Relaxed surfaces of CoIr7 (Fm-3m)

Miller indices refer to the conventional cell with roughly a = 7.7 Å. A slab's termination, or an adsorbate's site, needn't be the most stable one. Unless it was free, the lattice is the bulk crystal's, which may come from another functional.

A (100) slab (3 Co and 21 Ir atoms, net moment 10.6 μB), relaxed in r2SCAN with the first 8 atoms held:
24
Lattice="5.4041 0 0 0 5.4041 0 0 0 23.8732" pbc="T T F"
Ir 1.351 1.351 10.981
Ir 4.053 1.351 10.981
Ir 1.351 4.053 10.981
Ir 4.053 4.053 10.981
Ir 0 0 12.892
Ir 2.702 0 12.892
Ir 0 2.702 12.892
Co 2.702 2.702 12.892
Ir 1.314 1.314 7.249
Ir 4.09 1.314 7.249
Ir 1.314 4.09 7.249
Ir 4.09 4.09 7.249
Co 0 0 9.044
Ir 2.702 2.702 9.031
Ir 2.702 0 9.063
Ir 0 2.702 9.063
Ir 1.351 1.351 14.824
Ir 4.053 1.351 14.824
Ir 1.351 4.053 14.824
Ir 4.053 4.053 14.824
Ir 2.702 0 16.636
Ir 0 2.702 16.636
Ir 2.702 2.702 16.61
Co 0 0 16.664

A (221) slab (8 Co and 56 Ir atoms, net moment 28.9 μB), relaxed in r2SCAN with the first 24 atoms held:
64
Lattice="5.4041 0 0 0 16.2123 0 0 0 23.8732" pbc="T T F"
Ir 0 5.404 10.344
Ir 2.702 5.404 10.344
Ir 0 13.51 10.344
Co 2.702 13.51 10.344
Ir 1.351 7.656 10.981
Ir 4.053 7.656 10.981
Ir 1.351 15.762 10.981
Ir 4.053 15.762 10.981
Co 0 1.801 11.618
Ir 2.702 1.801 11.618
Ir 0 9.908 11.618
Ir 2.702 9.908 11.618
Ir 1.351 4.053 12.255
Ir 4.053 4.053 12.255
Ir 1.351 12.159 12.255
Ir 4.053 12.159 12.255
Ir 0 6.305 12.892
Co 2.702 6.305 12.892
Ir 0 14.411 12.892
Ir 2.702 14.411 12.892
Ir 1.351 0.45 13.529
Ir 4.053 0.45 13.529
Ir 1.351 8.557 13.529
Ir 4.053 8.557 13.529
Ir 1.375 2.364 7.287
Ir 4.029 2.364 7.287
Ir 1.318 10.391 7.314
Ir 4.086 10.391 7.314
Co 2.702 4.497 7.838
Ir 0 4.499 7.862
Ir 0 12.587 7.867
Ir 2.702 12.605 7.871
Ir 1.348 6.709 8.472
Ir 4.056 6.709 8.472
Ir 1.375 14.8 8.489
Ir 4.029 14.8 8.489
Co 0 8.91 8.942
Ir 0 0.863 8.992
Ir 2.702 0.859 9.017
Ir 2.702 8.949 8.99
Ir 1.359 11.263 9.75
Ir 4.045 11.263 9.75
Ir 1.351 3.136 9.75
Ir 4.053 3.136 9.75
Ir 0 2.712 14.133
Ir 2.702 2.712 14.136
Co 0 10.82 14.137
Ir 2.702 10.822 14.142
Ir 1.358 5.007 14.886
Ir 4.046 5.007 14.886
Ir 1.341 13.12 14.888
Ir 4.063 13.12 14.888
Ir 0 7.238 15.385
Ir 2.702 7.235 15.378
Co 2.702 15.334 15.399
Ir 0 15.37 15.399
Ir 1.354 1.361 16.02
Ir 4.051 1.361 16.02
Ir 1.32 9.496 16.01
Ir 4.084 9.496 16.01
Co 0 3.518 16.542
Ir 2.702 3.521 16.592
Ir 2.702 11.645 16.571
Ir 0 11.651 16.566

A (221) slab (8 Co and 56 Ir atoms, net moment 28.2 μB), relaxed in r2SCAN with the first 28 atoms held:
64
Lattice="5.4041 0 0 0 16.2123 0 0 0 24.5101" pbc="T T F"
Ir 0 6.305 10.344
Co 2.702 6.305 10.344
Ir 0 14.411 10.344
Ir 2.702 14.411 10.344
Ir 1.351 0.45 10.981
Ir 4.053 0.45 10.981
Ir 1.351 8.557 10.981
Ir 4.053 8.557 10.981
Ir 0 2.702 11.618
Ir 2.702 2.702 11.618
Co 0 10.808 11.618
Ir 2.702 10.808 11.618
Ir 1.351 4.954 12.255
Ir 4.053 4.954 12.255
Ir 1.351 13.06 12.255
Ir 4.053 13.06 12.255
Ir 0 7.205 12.892
Ir 2.702 7.205 12.892
Ir 0 15.312 12.892
Co 2.702 15.312 12.892
Ir 1.351 1.351 13.529
Ir 4.053 1.351 13.529
Ir 1.351 9.457 13.529
Ir 4.053 9.457 13.529
Co 0 3.603 14.166
Ir 2.702 3.603 14.166
Ir 0 11.709 14.166
Ir 2.702 11.709 14.166
Ir 1.32 3.2 7.314
Ir 4.084 3.2 7.314
Ir 0 5.395 7.871
Ir 2.702 5.407 7.882
Ir 0 13.574 7.903
Co 2.702 13.577 7.954
Ir 1.377 7.613 8.489
Ir 4.027 7.613 8.489
Ir 1.337 15.74 8.475
Ir 4.067 15.74 8.475
Co 0 1.74 8.959
Ir 2.702 1.728 8.963
Ir 0 9.882 9.137
Ir 2.702 9.869 9.13
Ir 1.344 12.097 9.622
Ir 4.06 12.097 9.622
Ir 1.359 4.06 9.755
Ir 4.045 4.06 9.755
Ir 1.352 13.969 14.755
Ir 4.052 13.969 14.755
Ir 1.342 5.919 14.9
Ir 4.062 5.919 14.9
Ir 0 8.16 15.391
Co 2.702 8.151 15.41
Ir 0 0.029 15.499
Ir 2.702 0.04 15.53
Ir 1.322 2.295 16.018
Ir 4.082 2.295 16.018
Ir 1.354 10.378 16.033
Ir 4.05 10.378 16.033
Ir 0 4.446 16.579
Ir 2.702 4.445 16.579
Ir 2.702 12.598 16.649
Co 0 12.588 16.669
Ir 1.328 14.731 17.222
Ir 4.076 14.731 17.222

A (311) slab (5 Co and 35 Ir atoms, net moment 17.7 μB), relaxed in r2SCAN with the first 12 atoms held:
40
Lattice="5.4041 0 0 -2.7021 8.9617 0 0 0 25.8416" pbc="T T F"
Ir 1.351 2.851 11.769
Ir 4.053 2.851 11.769
Ir 0 7.332 11.769
Ir 2.702 7.332 11.769
Ir 0 0.815 12.921
Co 2.702 0.815 12.921
Ir -1.351 5.296 12.921
Ir 1.351 5.296 12.921
Ir 0 3.259 14.073
Ir 2.702 3.259 14.073
Ir -1.351 7.74 14.073
Ir 1.351 7.74 14.073
Ir 1.314 1.929 7.316
Ir 4.09 1.93 7.316
Ir -1.317 4.478 8.427
Ir 1.315 4.479 8.429
Ir 0 8.955 8.406
Co 2.702 8.955 8.404
Ir -1.346 6.902 9.41
Ir 1.347 6.902 9.41
Ir 0 2.47 9.497
Ir 2.702 2.465 9.481
Co 0 4.91 10.608
Ir 2.702 4.893 10.616
Ir 1.35 0.407 10.651
Ir 4.053 0.407 10.651
Ir 1.351 1.204 15.233
Ir 4.052 1.203 15.233
Ir 0 5.705 15.197
Co 2.702 5.697 15.197
Ir 1.357 3.657 16.359
Ir 4.047 3.657 16.359
Ir 2.702 8.122 16.405
Ir -0.001 8.161 16.411
Ir 2.702 1.663 17.446
Ir -1.375 6.097 17.44
Ir 1.374 6.097 17.44
Co 0 1.645 17.455
Ir 0 4.116 18.529
Ir 2.702 4.102 18.524

A (311) slab (5 Co and 35 Ir atoms, net moment 18.5 μB), relaxed in r2SCAN with the first 16 atoms held:
40
Lattice="5.4041 0 0 -2.7021 8.9617 0 0 0 24.6894" pbc="T T F"
Co 0 0 10.616
Ir 2.702 0 10.616
Ir -1.351 4.481 10.616
Ir 1.351 4.481 10.616
Ir 0 2.444 11.769
Ir 2.702 2.444 11.769
Ir -1.351 6.925 11.769
Ir 1.351 6.925 11.769
Ir 1.351 0.407 12.921
Ir 4.053 0.407 12.921
Co 0 4.888 12.921
Ir 2.702 4.888 12.921
Ir 1.351 2.851 14.073
Ir 4.053 2.851 14.073
Ir 0 7.332 14.073
Ir 2.702 7.332 14.073
Ir 0.002 1.596 7.329
Ir 2.706 1.577 7.321
Ir -1.4 6.038 7.32
Ir 1.401 6.035 7.318
Co 2.711 4.023 8.156
Ir -0.009 4.072 8.24
Ir -1.365 8.543 8.247
Ir 1.368 8.54 8.245
Ir 1.357 2.078 9.481
Ir 4.057 2.066 9.487
Ir 2.7 6.547 9.499
Ir 0 6.551 9.506
Ir -0.001 0.794 15.192
Co 2.703 0.803 15.207
Ir -1.342 5.268 15.194
Ir 1.342 5.268 15.199
Ir 2.701 3.237 16.398
Ir -0.001 3.269 16.406
Ir -1.339 7.767 16.417
Ir 1.339 7.767 16.414
Ir 1.377 1.234 17.348
Ir 4.027 1.234 17.349
Co 2.704 5.779 17.303
Ir -0.001 5.764 17.371

A (511) slab (7 Co and 49 Ir atoms, net moment 24.5 μB), relaxed in r2SCAN with the first 24 atoms held:
56
Lattice="5.4041 0 0 -2.7021 14.0403 0 0 0 23.8803" pbc="T T F"
Ir 1.351 4.42 10.102
Ir 4.053 4.42 10.102
Ir 0 11.44 10.102
Ir 2.702 11.44 10.102
Co 0 0 10.837
Ir 2.702 0 10.837
Ir -1.351 7.02 10.837
Ir 1.351 7.02 10.837
Ir 0 2.6 11.572
Ir 2.702 2.6 11.572
Ir -1.351 9.62 11.572
Ir 1.351 9.62 11.572
Co 0 5.2 12.308
Ir 2.702 5.2 12.308
Ir -1.351 12.22 12.308
Ir 1.351 12.22 12.308
Ir 1.351 0.78 13.043
Ir 4.053 0.78 13.043
Ir 0 7.8 13.043
Ir 2.702 7.8 13.043
Ir 1.351 3.38 13.779
Ir 4.053 3.38 13.779
Co 0 10.4 13.779
Ir 2.702 10.4 13.779
Ir 0 1.024 7.33
Ir 2.702 1.009 7.325
Ir -1.377 8.073 7.322
Ir 1.377 8.073 7.322
Ir -0.001 3.613 7.976
Co 2.701 3.642 7.977
Ir -1.382 10.593 7.998
Ir 1.382 10.593 7.997
Ir 0 6.21 8.603
Ir 2.701 6.256 8.614
Ir -1.362 13.211 8.557
Ir 1.361 13.21 8.557
Ir 1.349 1.837 9.379
Ir 4.055 1.838 9.38
Ir 0 8.84 9.398
Co 2.702 8.863 9.367
Ir 1.346 5.963 14.487
Ir 4.062 5.969 14.488
Ir -0.001 12.967 14.484
Ir 2.702 12.979 14.495
Ir -0.001 1.588 15.297
Ir -1.341 8.632 15.294
Ir 1.346 8.631 15.296
Co 2.704 1.61 15.362
Ir 0.001 4.19 15.875
Ir 2.704 4.215 15.891
Ir -1.323 11.17 15.875
Ir 1.322 11.168 15.874
Co 2.687 6.808 16.533
Ir 0.01 6.778 16.557
Ir -1.308 13.828 16.566
Ir 1.309 13.828 16.565

A (531) slab (8 Co and 56 Ir atoms, net moment 28.8 μB), relaxed in r2SCAN with the first 28 atoms held:
64
Lattice="9.3602 0 0 -1.56 9.2293 0 0 0 25.9465" pbc="T T F"
Ir 3.12 1.318 11.035
Ir 7.8 1.318 11.035
Ir 2.34 5.933 11.035
Ir 7.02 5.933 11.035
Ir 0.78 2.505 11.681
Ir 5.46 2.505 11.681
Ir 0 7.12 11.681
Co 4.68 7.12 11.681
Ir 3.12 3.692 12.327
Ir 7.8 3.692 12.327
Ir 2.34 8.306 12.327
Ir 7.02 8.306 12.327
Co 1.56 0.264 12.973
Ir 6.24 0.264 12.973
Ir 0.78 4.878 12.973
Ir 5.46 4.878 12.973
Ir 3.9 1.45 13.619
Ir 8.58 1.45 13.619
Ir 3.12 6.065 13.619
Ir 7.8 6.065 13.619
Ir 1.56 2.637 14.265
Co 6.24 2.637 14.265
Ir 0.78 7.252 14.265
Ir 5.46 7.252 14.265
Ir 3.9 3.824 14.911
Ir 8.58 3.824 14.911
Ir 3.12 8.438 14.911
Ir 7.8 8.438 14.911
Ir 0.812 8.092 7.346
Co 0.026 0.017 8.013
Ir 4.631 0.153 7.973
Ir 2.303 1.217 8.534
Ir 6.929 1.181 8.547
Ir 1.464 5.82 8.595
Ir -0.043 2.334 9.121
Co 4.626 2.415 9.166
Ir -0.787 7.029 9.161
Ir 3.919 7.012 9.228
Ir 2.294 3.605 9.654
Ir 6.219 8.119 9.711
Ir 6.985 3.529 9.781
Ir 1.568 8.169 9.791
Co -0.087 4.713 10.261
Ir 4.681 4.768 10.342
Ir 0.782 0.141 10.441
Ir 5.469 0.109 10.436
Co 1.535 4.995 15.533
Ir 6.229 5.002 15.52
Ir 2.378 0.413 15.637
Ir 7.015 0.426 15.578
Ir 4.736 1.625 16.148
Ir 0.032 1.545 16.239
Ir -0.777 6.192 16.173
Ir 3.883 6.233 16.225
Ir 2.349 2.81 16.794
Ir 7.022 2.759 16.772
Ir 1.578 7.33 16.786
Co 6.254 7.351 16.771
Ir 0.051 3.938 17.429
Ir 4.711 4.011 17.407
Ir -0.749 8.482 17.391
Ir 2.313 5.117 17.944
Ir 7.078 5.081 17.99
Ir -0.026 6.276 18.594
